Relaxed structures from a DFT study of SiHCl3 adsorbed on bare Ge(100), with buckled dimers (p(2×2))

They can include metastable forms and reference structures, such as a clean host or a free molecule. Learned potentials proposed many of the starting structures, and made any amorphous part.

A slab (Cl3Ge56H17Si), relaxed in r2SCAN+rVV10 with the first 32 atoms held:
77
Lattice="11.3135 0 0 0 11.3135 0 0 0 31" pbc="T T F"
H 3.683 0.842 5.007
H 9.322 0.855 5
H 4.815 1.974 5.007
H 10.459 1.992 5
H 0.855 3.665 5
H 6.498 3.683 5.007
H 1.992 4.802 5
H 7.63 4.815 5.007
H 3.665 6.511 5
H 9.34 6.498 5.007
H 4.802 7.649 5
H 10.472 7.63 5.007
H 0.842 9.34 5.007
H 6.511 9.322 5
H 1.974 10.472 5.007
H 7.649 10.459 5
Ge 2.828 0 5.938
Ge 8.485 0 5.938
Ge 0 2.828 5.938
Ge 5.657 2.828 5.938
Ge 2.828 5.657 5.938
Ge 8.485 5.657 5.938
Ge 0 8.485 5.938
Ge 5.657 8.485 5.938
Ge 1.414 1.414 7.353
Ge 7.071 1.414 7.353
Ge 4.243 4.243 7.353
Ge 9.899 4.243 7.353
Ge 1.414 7.071 7.353
Ge 7.071 7.071 7.353
Ge 4.243 9.899 7.353
Ge 9.899 9.899 7.353
Ge 11.305 0.008 8.76
Ge 8.529 2.784 8.759
Ge 2.784 2.876 8.758
Ge 0.01 5.652 8.76
Ge 5.649 5.664 8.763
Ge 2.873 8.439 8.762
Ge 8.438 8.529 8.758
Ge 5.661 11.306 8.761
Ge 4.22 1.441 10.08
Ge 7.094 4.217 10.084
Ge 9.877 7.095 10.078
Ge 1.436 9.877 10.081
Ge 9.921 1.392 10.26
Ge 1.399 4.273 10.261
Ge 4.262 7.046 10.268
Ge 7.039 9.913 10.259
Ge 2.824 0.006 11.465
Ge 5.647 2.834 11.473
Ge 8.486 5.662 11.463
Ge 11.307 8.491 11.468
Ge 0.001 2.842 11.706
Ge 2.831 5.66 11.737
Ge 5.652 8.477 11.73
Ge 8.47 11.311 11.704
Ge 1.563 1.468 13.046
Ge 7.105 1.562 13.046
Ge 9.752 4.213 13.048
Ge 9.833 9.743 13.05
Ge 4.216 4.084 13.075
Ge 7.227 7.081 13.054
Ge 1.433 7.23 13.061
Ge 4.087 9.879 13.057
Ge 4.967 0.698 13.838
Ge 10.611 6.353 13.848
Ge 0.638 10.664 13.805
Ge 6.363 4.942 13.904
Ge 2.32 8.995 14.626
Ge 3.27 2.379 14.68
Ge 8.083 3.229 14.666
Ge 8.909 8.039 14.676
H 4.559 7.313 15.036
Si 4.366 6.827 16.406
Cl 2.626 5.807 16.61
Cl 5.903 5.485 16.741
Cl 4.536 8.3 17.78

A slab (Cl3Ge56H17Si), relaxed in r2SCAN+rVV10 with the first 32 atoms held:
77
Lattice="11.3135 0 0 0 11.3135 0 0 0 31" pbc="T T F"
H 3.683 0.842 5.007
H 9.322 0.855 5
H 4.815 1.974 5.007
H 10.459 1.992 5
H 0.855 3.665 5
H 6.498 3.683 5.007
H 1.992 4.802 5
H 7.63 4.815 5.007
H 3.665 6.511 5
H 9.34 6.498 5.007
H 4.802 7.649 5
H 10.472 7.63 5.007
H 0.842 9.34 5.007
H 6.511 9.322 5
H 1.974 10.472 5.007
H 7.649 10.459 5
Ge 2.828 0 5.938
Ge 8.485 0 5.938
Ge 0 2.828 5.938
Ge 5.657 2.828 5.938
Ge 2.828 5.657 5.938
Ge 8.485 5.657 5.938
Ge 0 8.485 5.938
Ge 5.657 8.485 5.938
Ge 1.414 1.414 7.353
Ge 7.071 1.414 7.353
Ge 4.243 4.243 7.353
Ge 9.899 4.243 7.353
Ge 1.414 7.071 7.353
Ge 7.071 7.071 7.353
Ge 4.243 9.899 7.353
Ge 9.899 9.899 7.353
Ge 11.308 0.008 8.76
Ge 8.532 2.784 8.758
Ge 2.783 2.875 8.761
Ge 0.007 5.65 8.763
Ge 5.647 5.662 8.76
Ge 2.872 8.438 8.758
Ge 8.441 8.53 8.76
Ge 5.664 11.305 8.759
Ge 4.22 1.437 10.08
Ge 7.093 4.218 10.077
Ge 9.875 7.096 10.083
Ge 1.437 9.873 10.079
Ge 9.93 1.4 10.259
Ge 1.393 4.267 10.267
Ge 4.257 7.041 10.261
Ge 7.048 9.921 10.26
Ge 5.662 2.823 11.467
Ge 8.483 5.652 11.463
Ge 0.008 8.481 11.472
Ge 2.832 11.308 11.464
Ge 8.498 0.003 11.704
Ge 0.003 2.836 11.73
Ge 2.824 5.654 11.736
Ge 5.654 8.472 11.705
Ge 7.135 1.57 13.049
Ge 7.216 7.101 13.047
Ge 4.091 9.846 13.046
Ge 9.862 9.751 13.047
Ge 1.567 1.434 13.056
Ge 4.221 4.083 13.061
Ge 9.742 4.231 13.055
Ge 1.439 7.23 13.072
Ge 5.015 0.65 13.805
Ge 6.356 4.962 13.847
Ge 0.687 10.614 13.838
Ge 10.604 6.372 13.902
Ge 3.333 2.318 14.627
Ge 8.057 3.274 14.675
Ge 8.883 8.084 14.667
Ge 2.385 8.934 14.678
H 1.117 4.022 15.045
Si 1.315 4.512 16.414
Cl 3.062 5.519 16.613
Cl 11.103 5.865 16.748
Cl 1.136 3.043 17.791

A slab (Cl3Ge56H17Si), relaxed in r2SCAN+rVV10 with the first 32 atoms held:
77
Lattice="11.3135 0 0 0 11.3135 0 0 0 31" pbc="T T F"
H 3.683 0.842 5.007
H 9.322 0.855 5
H 4.815 1.974 5.007
H 10.459 1.992 5
H 0.855 3.665 5
H 6.498 3.683 5.007
H 1.992 4.802 5
H 7.63 4.815 5.007
H 3.665 6.511 5
H 9.34 6.498 5.007
H 4.802 7.649 5
H 10.472 7.63 5.007
H 0.842 9.34 5.007
H 6.511 9.322 5
H 1.974 10.472 5.007
H 7.649 10.459 5
Ge 2.828 0 5.938
Ge 8.485 0 5.938
Ge 0 2.828 5.938
Ge 5.657 2.828 5.938
Ge 2.828 5.657 5.938
Ge 8.485 5.657 5.938
Ge 0 8.485 5.938
Ge 5.657 8.485 5.938
Ge 1.414 1.414 7.353
Ge 7.071 1.414 7.353
Ge 4.243 4.243 7.353
Ge 9.899 4.243 7.353
Ge 1.414 7.071 7.353
Ge 7.071 7.071 7.353
Ge 4.243 9.899 7.353
Ge 9.899 9.899 7.353
Ge 11.306 0.005 8.761
Ge 8.53 2.782 8.761
Ge 2.784 2.877 8.758
Ge 0.007 5.651 8.761
Ge 5.646 5.663 8.759
Ge 2.874 8.438 8.762
Ge 8.44 8.533 8.759
Ge 5.664 11.306 8.761
Ge 4.211 1.432 10.077
Ge 7.081 4.21 10.078
Ge 9.868 7.091 10.079
Ge 1.428 9.865 10.083
Ge 9.925 1.391 10.262
Ge 1.397 4.272 10.262
Ge 4.269 7.048 10.266
Ge 7.051 9.924 10.262
Ge 5.65 2.814 11.472
Ge 8.47 5.649 11.454
Ge 11.311 8.469 11.476
Ge 2.818 11.31 11.461
Ge 0.005 2.835 11.711
Ge 2.838 5.657 11.729
Ge 5.667 8.483 11.721
Ge 8.493 11.31 11.721
Ge 9.753 4.236 13.019
Ge 4.111 9.891 13.041
Ge 1.569 1.459 13.054
Ge 7.13 1.577 13.066
Ge 4.221 4.087 13.065
Ge 7.236 7.103 13.065
Ge 1.47 7.237 13.067
Ge 9.868 9.74 13.063
Ge 4.988 0.711 13.838
Ge 6.365 4.962 13.841
Ge 0.691 10.636 13.819
Ge 10.653 6.348 13.87
Ge 2.396 8.975 14.649
Ge 3.278 2.382 14.672
Ge 8.079 3.291 14.661
Ge 8.934 8.043 14.696
Cl 0.206 4.841 16.43
Cl 3.394 5.783 16.448
H 1.156 7.448 17.188
Si 1.59 6.056 17.335
Cl 1.709 5.543 19.29

A slab (Cl3Ge56H17Si), relaxed in r2SCAN+rVV10 with the first 32 atoms held:
77
Lattice="11.3135 0 0 0 11.3135 0 0 0 31" pbc="T T F"
H 3.683 0.842 5.007
H 9.322 0.855 5
H 4.815 1.974 5.007
H 10.459 1.992 5
H 0.855 3.665 5
H 6.498 3.683 5.007
H 1.992 4.802 5
H 7.63 4.815 5.007
H 3.665 6.511 5
H 9.34 6.498 5.007
H 4.802 7.649 5
H 10.472 7.63 5.007
H 0.842 9.34 5.007
H 6.511 9.322 5
H 1.974 10.472 5.007
H 7.649 10.459 5
Ge 2.828 0 5.938
Ge 8.485 0 5.938
Ge 0 2.828 5.938
Ge 5.657 2.828 5.938
Ge 2.828 5.657 5.938
Ge 8.485 5.657 5.938
Ge 0 8.485 5.938
Ge 5.657 8.485 5.938
Ge 1.414 1.414 7.353
Ge 7.071 1.414 7.353
Ge 4.243 4.243 7.353
Ge 9.899 4.243 7.353
Ge 1.414 7.071 7.353
Ge 7.071 7.071 7.353
Ge 4.243 9.899 7.353
Ge 9.899 9.899 7.353
Ge 11.306 0.007 8.761
Ge 8.534 2.785 8.758
Ge 2.781 2.875 8.76
Ge 0.003 5.651 8.762
Ge 5.651 5.664 8.762
Ge 2.879 8.439 8.758
Ge 8.437 8.531 8.762
Ge 5.662 11.302 8.758
Ge 4.208 1.423 10.075
Ge 7.092 4.211 10.079
Ge 9.862 7.085 10.086
Ge 1.433 9.867 10.075
Ge 9.925 1.397 10.261
Ge 1.393 4.272 10.262
Ge 4.272 7.054 10.264
Ge 7.048 9.925 10.265
Ge 5.651 2.81 11.448
Ge 8.467 5.652 11.484
Ge 11.312 8.473 11.46
Ge 2.814 11.306 11.471
Ge 8.485 0.009 11.714
Ge -0.001 2.839 11.72
Ge 2.836 5.663 11.715
Ge 5.658 8.494 11.731
Ge 4.248 4.101 13.017
Ge 9.894 9.771 13.033
Ge 1.581 1.482 13.063
Ge 7.106 1.575 13.058
Ge 9.745 4.212 13.069
Ge 7.239 7.135 13.082
Ge 1.456 7.226 13.058
Ge 4.087 9.877 13.067
Ge 4.965 0.707 13.839
Ge 10.631 6.353 13.827
Ge 0.709 10.656 13.826
Ge 6.365 4.994 13.86
Ge 3.299 2.426 14.656
Ge 8.045 3.269 14.691
Ge 8.976 8.071 14.659
Ge 2.372 8.948 14.668
Cl 4.322 5.983 16.335
Cl 5.78 8.973 16.485
Si 5.549 7.192 17.428
Cl 7.342 6.266 17.621
H 4.953 7.41 18.749

A slab (Cl3Ge56H17Si), relaxed in r2SCAN+rVV10 with the first 32 atoms held:
77
Lattice="11.3135 0 0 0 11.3135 0 0 0 31" pbc="T T F"
H 3.683 0.842 5.007
H 9.322 0.855 5
H 4.815 1.974 5.007
H 10.459 1.992 5
H 0.855 3.665 5
H 6.498 3.683 5.007
H 1.992 4.802 5
H 7.63 4.815 5.007
H 3.665 6.511 5
H 9.34 6.498 5.007
H 4.802 7.649 5
H 10.472 7.63 5.007
H 0.842 9.34 5.007
H 6.511 9.322 5
H 1.974 10.472 5.007
H 7.649 10.459 5
Ge 2.828 0 5.938
Ge 8.485 0 5.938
Ge 0 2.828 5.938
Ge 5.657 2.828 5.938
Ge 2.828 5.657 5.938
Ge 8.485 5.657 5.938
Ge 0 8.485 5.938
Ge 5.657 8.485 5.938
Ge 1.414 1.414 7.353
Ge 7.071 1.414 7.353
Ge 4.243 4.243 7.353
Ge 9.899 4.243 7.353
Ge 1.414 7.071 7.353
Ge 7.071 7.071 7.353
Ge 4.243 9.899 7.353
Ge 9.899 9.899 7.353
Ge 11.297 0.009 8.756
Ge 8.522 2.79 8.758
Ge 2.796 2.864 8.757
Ge 0.003 5.654 8.767
Ge 5.65 5.667 8.759
Ge 2.869 8.446 8.756
Ge 8.441 8.531 8.765
Ge 5.673 11.297 8.761
Ge 4.232 1.428 10.08
Ge 7.089 4.224 10.086
Ge 9.871 7.098 10.099
Ge 1.426 9.881 10.072
Ge 1.402 4.257 10.248
Ge 9.902 1.384 10.255
Ge 4.277 7.066 10.252
Ge 7.055 9.917 10.277
Ge 2.849 11.28 11.435
Ge 5.698 2.791 11.459
Ge 8.48 5.652 11.486
Ge 0.015 8.483 11.481
Ge 8.481 0.007 11.746
Ge 11.296 2.835 11.686
Ge 2.829 5.674 11.688
Ge 5.652 8.489 11.739
Ge 1.472 1.347 12.978
Ge 4.322 4.19 12.983
Ge 4.09 9.909 13.036
Ge 7.077 1.562 13.081
Ge 9.757 4.2 13.062
Ge 7.238 7.125 13.089
Ge 1.469 7.215 13.068
Ge 9.861 9.735 13.075
Ge 10.645 6.333 13.829
Ge 6.452 4.965 13.882
Ge 0.703 10.528 13.871
Ge 5.189 0.454 14.215
Ge 3.431 2.233 14.171
Ge 8.091 3.225 14.698
Ge 8.966 8.02 14.688
Ge 2.452 8.899 14.675
Cl 2.876 2.79 16.22
Si 5.35 11.176 16.506
Cl 6.138 9.273 16.592
H 4.045 11.133 17.195
Cl 6.572 1.136 17.548

A slab (Cl3Ge56H17Si), relaxed in r2SCAN+rVV10 with the first 32 atoms held:
77
Lattice="11.3135 0 0 0 11.3135 0 0 0 31" pbc="T T F"
H 3.683 0.842 5.007
H 9.322 0.855 5
H 4.815 1.974 5.007
H 10.459 1.992 5
H 0.855 3.665 5
H 6.498 3.683 5.007
H 1.992 4.802 5
H 7.63 4.815 5.007
H 3.665 6.511 5
H 9.34 6.498 5.007
H 4.802 7.649 5
H 10.472 7.63 5.007
H 0.842 9.34 5.007
H 6.511 9.322 5
H 1.974 10.472 5.007
H 7.649 10.459 5
Ge 2.828 0 5.938
Ge 8.485 0 5.938
Ge 0 2.828 5.938
Ge 5.657 2.828 5.938
Ge 2.828 5.657 5.938
Ge 8.485 5.657 5.938
Ge 0 8.485 5.938
Ge 5.657 8.485 5.938
Ge 1.414 1.414 7.353
Ge 7.071 1.414 7.353
Ge 4.243 4.243 7.353
Ge 9.899 4.243 7.353
Ge 1.414 7.071 7.353
Ge 7.071 7.071 7.353
Ge 4.243 9.899 7.353
Ge 9.899 9.899 7.353
Ge 0 0.003 8.767
Ge 8.52 2.794 8.76
Ge 2.785 2.869 8.755
Ge 0.012 5.647 8.756
Ge 5.641 5.676 8.761
Ge 2.873 8.442 8.766
Ge 8.445 8.522 8.758
Ge 5.666 11.3 8.755
Ge 4.22 1.429 10.068
Ge 7.085 4.236 10.08
Ge 9.885 7.088 10.078
Ge 1.446 9.876 10.105
Ge 9.917 1.399 10.251
Ge 1.401 4.269 10.256
Ge 4.26 7.055 10.278
Ge 7.043 9.906 10.253
Ge 5.606 2.863 11.427
Ge 2.84 0.014 11.491
Ge 8.463 5.693 11.455
Ge 11.3 8.486 11.481
Ge 0.021 2.814 11.703
Ge 2.825 5.65 11.734
Ge 5.664 8.487 11.741
Ge 8.496 11.292 11.69
Ge 7.002 1.493 12.937
Ge 4.213 4.074 13.048
Ge 9.835 4.298 12.997
Ge 1.571 1.454 13.079
Ge 7.235 7.09 13.057
Ge 1.452 7.233 13.074
Ge 9.862 9.753 13.074
Ge 4.091 9.864 13.09
Ge 0.69 10.628 13.849
Ge 4.905 0.705 13.904
Ge 10.613 6.435 13.886
Ge 6.129 5.171 14.14
Ge 7.897 3.395 14.196
Ge 3.237 2.441 14.714
Ge 8.876 8.083 14.703
Ge 2.38 8.932 14.692
Cl 10.025 1.322 16.216
Si 8.35 2.527 16.348
Cl 5.7 5.58 16.259
Cl 6.752 1.357 16.915
H 8.6 3.487 17.441

A slab (Cl3Ge56H17Si), relaxed in r2SCAN+rVV10 with the first 32 atoms held:
77
Lattice="11.3135 0 0 0 11.3135 0 0 0 31" pbc="T T F"
H 3.683 0.842 5.007
H 9.322 0.855 5
H 4.815 1.974 5.007
H 10.459 1.992 5
H 0.855 3.665 5
H 6.498 3.683 5.007
H 1.992 4.802 5
H 7.63 4.815 5.007
H 3.665 6.511 5
H 9.34 6.498 5.007
H 4.802 7.649 5
H 10.472 7.63 5.007
H 0.842 9.34 5.007
H 6.511 9.322 5
H 1.974 10.472 5.007
H 7.649 10.459 5
Ge 2.828 0 5.938
Ge 8.485 0 5.938
Ge 0 2.828 5.938
Ge 5.657 2.828 5.938
Ge 2.828 5.657 5.938
Ge 8.485 5.657 5.938
Ge 0 8.485 5.938
Ge 5.657 8.485 5.938
Ge 1.414 1.414 7.353
Ge 7.071 1.414 7.353
Ge 4.243 4.243 7.353
Ge 9.899 4.243 7.353
Ge 1.414 7.071 7.353
Ge 7.071 7.071 7.353
Ge 4.243 9.899 7.353
Ge 9.899 9.899 7.353
Ge 11.31 0.002 8.767
Ge 8.521 2.793 8.76
Ge 2.788 2.87 8.756
Ge 0.012 5.649 8.756
Ge 5.64 5.673 8.762
Ge 2.871 8.442 8.767
Ge 8.443 8.528 8.756
Ge 5.664 11.302 8.756
Ge 4.221 1.429 10.075
Ge 7.083 4.23 10.081
Ge 9.885 7.095 10.072
Ge 1.44 9.872 10.105
Ge 9.915 1.397 10.253
Ge 1.403 4.27 10.253
Ge 4.259 7.054 10.278
Ge 7.043 9.912 10.254
Ge 5.615 2.853 11.443
Ge 8.458 5.704 11.436
Ge 2.829 0.013 11.486
Ge 11.301 8.481 11.489
Ge 0.017 2.82 11.697
Ge 2.824 5.649 11.736
Ge 5.664 8.489 11.735
Ge 8.495 11.295 11.7
Ge 7.008 1.486 12.98
Ge 4.222 4.078 13.047
Ge 9.819 4.306 12.966
Ge 7.237 7.094 13.046
Ge 1.562 1.457 13.081
Ge 1.447 7.224 13.083
Ge 9.854 9.746 13.082
Ge 4.084 9.863 13.079
Ge 0.687 10.623 13.845
Ge 4.886 0.702 13.894
Ge 10.607 6.418 13.901
Ge 6.13 5.186 14.14
Ge 7.905 3.408 14.209
Ge 3.238 2.444 14.706
Ge 8.868 8.072 14.711
Ge 2.378 8.933 14.686
Cl 5.651 5.674 16.222
H 9.694 1.826 16.404
Si 8.626 2.853 16.385
Cl 9.401 4.55 17.246
Cl 7.054 2.134 17.484
